Relaxed structures: I-42d ZnSnAs2(110) on F-43m InP(110)

1 cell of ZnSnAs2(110) on 2 of InP(110), with [1-1-1] along [1-1-2]; the film is strained by +0.6% and +0.5% in the plane and −0.3% along its normal. The learned potential PET-MAD placed the film on the substrate, for up to three pairs of terminations. DFT then relaxed up to 6 Å on each side of the interface, with the rest of the substrate held and the rest of the film rigid, and the same atoms of each slab alone.

The interface (22 As, 22 In, 22 P, 11 Sn and 11 Zn atoms), relaxed in r2SCAN+rVV10:
88
Lattice="4.162 5.886 0 -4.162 5.886 0 0 0 57.6" pbc="T T F"
P -2.083 4.235 6.851
P 2.079 4.235 6.851
In -0.003 5.468 7.512
In -0.003 11.354 7.512
In -2.079 8.816 9.072
In 2.084 8.816 9.072
P 0.002 1.466 9.171
P 0.002 7.352 9.171
P -2.08 4.383 11.205
P 2.082 4.383 11.205
In 0.002 5.865 11.265
In 0.002 11.752 11.265
P 0 1.472 13.311
In -2.081 2.943 13.311
In 2.081 2.943 13.311
P 0 7.358 13.311
In 0 0 15.392
P -2.081 4.415 15.392
P 2.081 4.415 15.392
In 0 5.886 15.392
P 0 1.472 17.473
In -2.081 2.943 17.473
In 2.081 2.943 17.473
P 0 7.358 17.473
In 0 0 19.555
P -2.081 4.415 19.555
P 2.081 4.415 19.555
In 0 5.886 19.555
P 0 1.472 21.636
In -2.081 2.943 21.636
In 2.081 2.943 21.636
P 0 7.358 21.636
P -2.079 4.414 23.718
P 2.083 4.409 23.716
In 0.005 5.882 23.706
In -0.001 11.767 23.705
P 0.013 1.468 25.777
In 2.086 2.959 25.817
P -0.009 7.352 25.778
In 2.081 8.803 25.782
In 4.112 5.858 27.835
P -2.069 4.435 27.856
P 2.072 4.37 27.925
In 0.054 5.909 27.877
As 0.124 1.629 29.9
Zn 2.155 3.074 29.87
Sn 2.032 8.884 29.942
As -0.116 7.429 30.003
As 1.976 4.512 31.857
Sn -0.002 0.068 32.004
Zn 0.013 6.002 31.961
As -1.965 4.524 32.068
As 0.112 7.457 33.928
Zn -2.082 3.044 34.023
Sn 2.089 3.027 34.012
As -0.103 1.58 34.132
As -2.175 4.519 35.982
Zn 0.002 0.096 36.073
Sn 0.01 5.973 36.08
As 2.188 4.507 36.173
As 0.106 1.564 38.044
Sn -2.072 3.03 38.135
Zn 2.084 3.036 38.143
As -0.093 7.461 38.234
As 1.987 4.519 40.106
Sn 0.01 0.087 40.204
Zn 0.002 5.982 40.198
As -1.974 4.507 40.297
As 0.106 7.45 42.168
Zn -2.078 3.036 42.267
Sn 2.09 3.03 42.26
As -0.093 1.575 42.358
As -2.175 4.519 44.231
Zn 0.002 0.096 44.322
Sn 0.01 5.973 44.328
As 2.188 4.507 44.421
As 0.108 1.555 46.275
Sn -2.062 3.035 46.38
Zn 2.088 3.021 46.366
As -0.081 7.445 46.502
As 1.948 4.54 48.327
Sn -0.001 0.066 48.456
As -1.955 4.532 48.53
Zn 0.003 6.069 48.582
Zn 2.026 8.53 50.04
Sn -1.993 8.52 50.064
As -0.057 1.427 50.696
As 0.089 7.266 50.749

The strained slab of I-42d ZnSnAs2(110) alone (22 As, 11 Sn and 11 Zn atoms), relaxed in r2SCAN+rVV10:
44
Lattice="4.162 5.886 0 -4.162 5.886 0 0 0 34.56" pbc="T T F"
As -0.072 7.257 6.715
As 0.075 1.428 6.792
Sn 2.006 8.508 7.432
Zn -2.012 8.492 7.462
As 1.969 4.513 8.947
Zn 0.035 6.078 8.903
Sn 0.007 0.058 9.022
As -1.929 4.555 9.141
As 0.097 7.446 10.982
Zn -2.069 3.025 11.114
Sn 2.076 3.026 11.104
As -0.094 1.551 11.19
As -2.175 4.519 13.06
Zn 0.002 0.096 13.151
Sn 0.01 5.973 13.158
As 2.188 4.507 13.25
As 0.106 1.564 15.122
Sn -2.072 3.03 15.213
Zn 2.084 3.036 15.221
As -0.093 7.461 15.312
As 1.987 4.519 17.184
Sn 0.01 0.087 17.282
Zn 0.002 5.982 17.275
As -1.974 4.507 17.375
As 0.106 7.45 19.246
Zn -2.078 3.036 19.345
Sn 2.09 3.03 19.337
As -0.093 1.575 19.436
As -2.175 4.519 21.308
Zn 0.002 0.096 21.4
Sn 0.01 5.973 21.406
As 2.188 4.507 21.499
As 0.108 1.555 23.353
Zn 2.088 3.021 23.444
Sn -2.062 3.035 23.458
As -0.081 7.445 23.58
As 1.948 4.54 25.404
Sn -0.001 0.066 25.534
As -1.955 4.532 25.607
Zn 0.003 6.069 25.66
Sn -1.993 8.52 27.142
Zn 2.026 8.53 27.118
As -0.057 1.427 27.773
As 0.089 7.266 27.827
